Relaxed crystal structures

Sr3Pd2Cu3 (Cmcm), relaxed in r2SCAN:
{"group": "Cmcm", "cell": {"a": 4.321, "b": 11.142, "c": 15.971}, "sites": [["Sr", "4c", 0, 0.0735, 0.25], ["Sr", "8f", 0, 0.3603, 0.0877], ["Pd", "8f", 0, 0.3473, 0.6165], ["Cu", "4c", 0, 0.7784, 0.25], ["Cu", "8f", 0, 0.0742, 0.0541]]}

Sr2RhCu2 (Immm), relaxed in r2SCAN:
{"group": "Immm", "cell": {"a": 4.602, "b": 5.068, "c": 9.459}, "sites": [["Sr", "4i", 0, 0, 0.3123], ["Rh", "2b", 0, 0.5, 0.5], ["Cu", "4g", 0, 0.2422, 0]]}

Sr2Cu3 (Cmcm), relaxed in r2SCAN:
{"group": "Cmcm", "cell": {"a": 4.309, "b": 26.888, "c": 4.261}, "sites": [["Sr", "4c", 0, 0.0672, 0.25], ["Sr", "4c", 0, 0.8021, 0.25], ["Cu", "4c", 0, 0.3867, 0.25], ["Cu", "4c", 0, 0.4775, 0.25], ["Cu", "4c", 0, 0.6589, 0.25]]}

SrCu2Sb2 (C2/m), relaxed in r2SCAN:
{"group": "C2/m", "cell": {"a": 12.179, "b": 4.404, "c": 4.613, "beta": 113.61}, "sites": [["Sr", "2a", 0, 0, 0], ["Cu", "4i", 0.2464, 0, 0.6562], ["Sb", "4i", 0.3639, 0, 0.2933]]}

SrCu2Zn3 (Cmcm), relaxed in r2SCAN:
{"group": "Cmcm", "cell": {"a": 10.133, "b": 8.153, "c": 5.121}, "sites": [["Sr", "4c", 0, 0.1688, 0.25], ["Cu", "8e", 0.2906, 0, 0], ["Zn", "4c", 0, 0.5685, 0.25], ["Zn", "8g", 0.1948, 0.77, 0.25]]}

SrCu2Zn3 (P6/mmm), relaxed in r2SCAN:
{"group": "P6/mmm", "cell": {"a": 5.391, "c": 4.094}, "sites": [["Sr", "1a", 0, 0, 0], ["Cu", "2c", "1/3", "2/3", 0], ["Zn", "3g", 0.5, 0, 0.5]]}

SrLaCu4 (Immm), relaxed in r2SCAN:
{"group": "Immm", "cell": {"a": 4.229, "b": 7.426, "c": 8.137}, "sites": [["Sr", "2a", 0, 0, 0], ["La", "2c", 0.5, 0.5, 0], ["Cu", "8l", 0, 0.334, 0.2416]]}

CaLaCu4 (Imm2), no spin, relaxed in r2SCAN:
{"group": "Imm2", "cell": {"a": 4.366, "b": 7.147, "c": 7.337}, "sites": [["Ca", "2a", 0, 0, 0.543], ["La", "2b", 0, 0.5, 0.4529], ["Cu", "4d", 0, 0.1888, 0.1655], ["Cu", "4d", 0, 0.3101, 0.8364]]}

Sr2Cu3 (Cmce), no spin, relaxed in r2SCAN:
{"group": "Cmce", "cell": {"a": 5.198, "b": 10.543, "c": 8.236}, "sites": [["Sr", "8f", 0, 0.341, 0.0962], ["Cu", "4a", 0, 0, 0], ["Cu", "8e", 0.25, 0.0836, 0.25]]}
